Relaxed structures from a DFT study of the aqueous equilibrium [Al(H2O)6]³⁺ + C2H3O3⁻ ⇌ [Al(C2H3O3)(H2O)4]²⁺ + 2 H2O; ligand, in any protonation state: glycolate

They can include metastable forms and fragments. Learned potentials proposed many of the starting structures.

A dissolved species (1 Al, 2 C, 13 H and 8 O atoms, charge +2, singlet), relaxed in B3LYP-D4 in a continuum of water:
24
pbc="F F F"
Al -0.779 0.385 -0.032
O 1.689 -1.7 -0.022
C 2.739 -0.735 -0.066
C 2.219 0.698 -0.104
O 0.951 0.924 -0.136
O 3.059 1.601 -0.115
H 3.386 -0.828 0.821
H 3.362 -0.882 -0.964
O -0.499 -0.969 -1.358
O -0.444 -0.902 1.37
O -2.636 -0.103 0.149
O -1.122 1.791 1.225
O -1.296 1.591 -1.443
H 2.07 -2.593 -0.011
H -1.204 -1.614 -1.541
H 0.332 -1.473 -1.17
H -0.399 -0.578 2.286
H 0.397 -1.389 1.181
H -2.889 -0.961 0.53
H -3.291 0.124 -0.533
H -0.382 2.232 1.676
H -1.874 1.755 1.84
H -1.541 1.254 -2.321
H -1.845 2.372 -1.261

A dissolved species (1 Al, 2 C, 11 H and 7 O atoms, charge +2, singlet), relaxed in B3LYP-D4 in a continuum of water:
21
pbc="F F F"
Al 0.229 -0.05 0.434
O -0.802 -0.432 -1.131
C -0.707 0.511 -2.214
C 0.309 1.559 -1.778
O 0.796 1.374 -0.59
O 0.611 2.485 -2.523
H -0.362 0.005 -3.127
H -1.683 0.986 -2.391
O -0.445 -1.56 1.364
O 1.653 -1.187 -0.206
O 1.338 0.473 1.876
O -1.241 0.96 1.184
H -1.325 1.074 2.146
H -0.084 -2.46 1.3
H 2.268 -1.617 0.413
H 1.181 0.155 2.782
H -2.139 0.85 0.825
H -1.497 -1.103 -1.246
H 1.478 -1.817 -0.926
H -1.271 -1.582 1.875
H 1.692 1.377 1.93

A dissolved species (1 Al, 2 C, 13 H and 8 O atoms, charge +2, singlet), relaxed in B3LYP-D4 in a continuum of water:
24
pbc="F F F"
Al -0.12 0.765 0.379
O 0.142 -1.799 -1.58
C 0.602 -2.728 -0.599
C 0.754 -2.094 0.78
O 0.46 -0.851 0.953
O 1.162 -2.817 1.691
H -0.106 -3.567 -0.499
H 1.584 -3.137 -0.884
O -0.642 2.531 -0.201
O -1.585 -0.035 -0.578
O -1.316 0.95 1.883
O 1.221 1.622 1.456
O 1.058 0.674 -1.145
H -1.144 1.605 2.581
H 1.12 1.372 -1.818
H 1.958 1.086 1.796
H -0.73 2.749 -1.145
H -2.146 0.515 -1.15
H 0.074 -2.244 -2.44
H 0.957 -0.195 -1.606
H -1.341 3.015 0.273
H -2.279 0.895 1.762
H 1.578 2.491 1.206
H -1.261 -0.803 -1.114

A dissolved species (1 Al, 2 C, 11 H and 7 O atoms, charge +2, singlet), relaxed in B3LYP-D4 in a continuum of water:
21
pbc="F F F"
Al -0.234 0.424 0.011
O 0.818 -1.056 -0.59
C 1.022 -2.128 0.347
C 0.314 -1.713 1.63
O -0.287 -0.566 1.566
O 0.336 -2.438 2.619
H 2.097 -2.266 0.536
H 0.585 -3.059 -0.041
O -1.824 -0.423 -0.689
O -1.286 1.774 0.789
O -0.091 1.33 -1.648
O 1.377 1.347 0.551
H -1.546 2.607 0.361
H -0.706 1.238 -2.394
H 2.232 1.107 0.154
H -1.759 -1.076 -1.406
H 1.38 2.31 0.69
H 0.619 1.948 -1.891
H -2.639 0.087 -0.83
H 1.217 -1.204 -1.463
H -1.625 1.756 1.699

A dissolved species (1 Al, 2 C, 11 H and 7 O atoms, charge +2, singlet), relaxed in B3LYP-D4 in a continuum of water:
21
pbc="F F F"
Al 0.232 -0.049 0.446
O -0.796 -0.424 -1.122
C -0.69 0.52 -2.203
C 0.325 1.565 -1.76
O 0.803 1.38 -0.568
O 0.634 2.491 -2.502
H -0.341 0.014 -3.114
H -1.664 0.997 -2.386
O -0.443 -1.567 1.382
O 1.659 -1.182 -0.194
O 1.336 0.458 1.896
O -1.237 0.961 1.198
H -1.313 1.09 2.159
H -0.169 -2.474 1.163
H 2.285 -1.596 0.424
H 1.179 0.13 2.799
H -2.138 0.843 0.849
H -1.488 -1.095 -1.243
H 1.487 -1.82 -0.908
H -1.353 -1.602 1.723
H 1.691 1.361 1.962

A dissolved species with 12 outer waters (1 Al, 2 C, 35 H and 19 O atoms, charge +2, singlet), relaxed in B3LYP-D4 in a continuum of water:
57
pbc="F F F"
Al 0.702 0.4 0.096
O -0.509 0.456 -1.393
C -0.228 1.431 -2.394
C 1.025 2.177 -1.96
O 1.569 1.736 -0.883
O 1.46 3.134 -2.614
H -0.044 0.949 -3.367
H -1.063 2.141 -2.497
O -0.27 -0.872 1.077
O 1.69 -1.003 -0.754
O 2.038 0.572 1.438
O -0.422 1.761 0.937
H -0.03 2.348 1.644
H -0.233 -1.862 0.928
H 2.367 -1.47 -0.191
H 1.699 0.52 2.383
H -1.305 1.458 1.242
H -1.15 -0.277 -1.709
H 1.181 -1.695 -1.259
H -1.175 -0.617 1.403
H 2.562 1.423 1.394
O 3.517 -1.889 0.972
H 3.276 -1.1 1.493
H 3.256 -2.643 1.524
O -2.989 -3.888 1.002
H -2.008 -3.812 0.922
H -3.16 -3.975 1.952
O 1.133 0.737 3.911
H 0.291 0.276 4.05
H 0.889 1.678 3.764
O -3.804 -1.552 -0.069
H -4.756 -1.565 -0.25
H -3.59 -2.429 0.352
O 0.813 3.246 2.77
H 0.519 4.142 2.99
H 1.705 3.331 2.351
O 0.184 -2.871 -1.952
H 0.442 -3.393 -2.726
H -0.681 -2.437 -2.165
O -2.624 0.204 1.63
H -3.028 0.158 2.509
H -3.187 -0.353 1.033
O 3.201 2.985 1.451
H 3.279 3.476 0.589
H 4.038 3.123 1.92
O -2.076 -1.393 -2.163
H -2.774 -1.483 -1.466
H -2.533 -1.18 -3.016
O -0.281 -3.469 0.636
H 0.39 -4.011 1.079
H -0.051 -3.469 -0.326
O -3.305 -0.789 -4.518
H -2.908 -1.249 -5.275
H -3.227 0.153 -4.738
O 3.3 4.381 -0.893
H 4.176 4.401 -1.309
H 2.71 3.95 -1.557
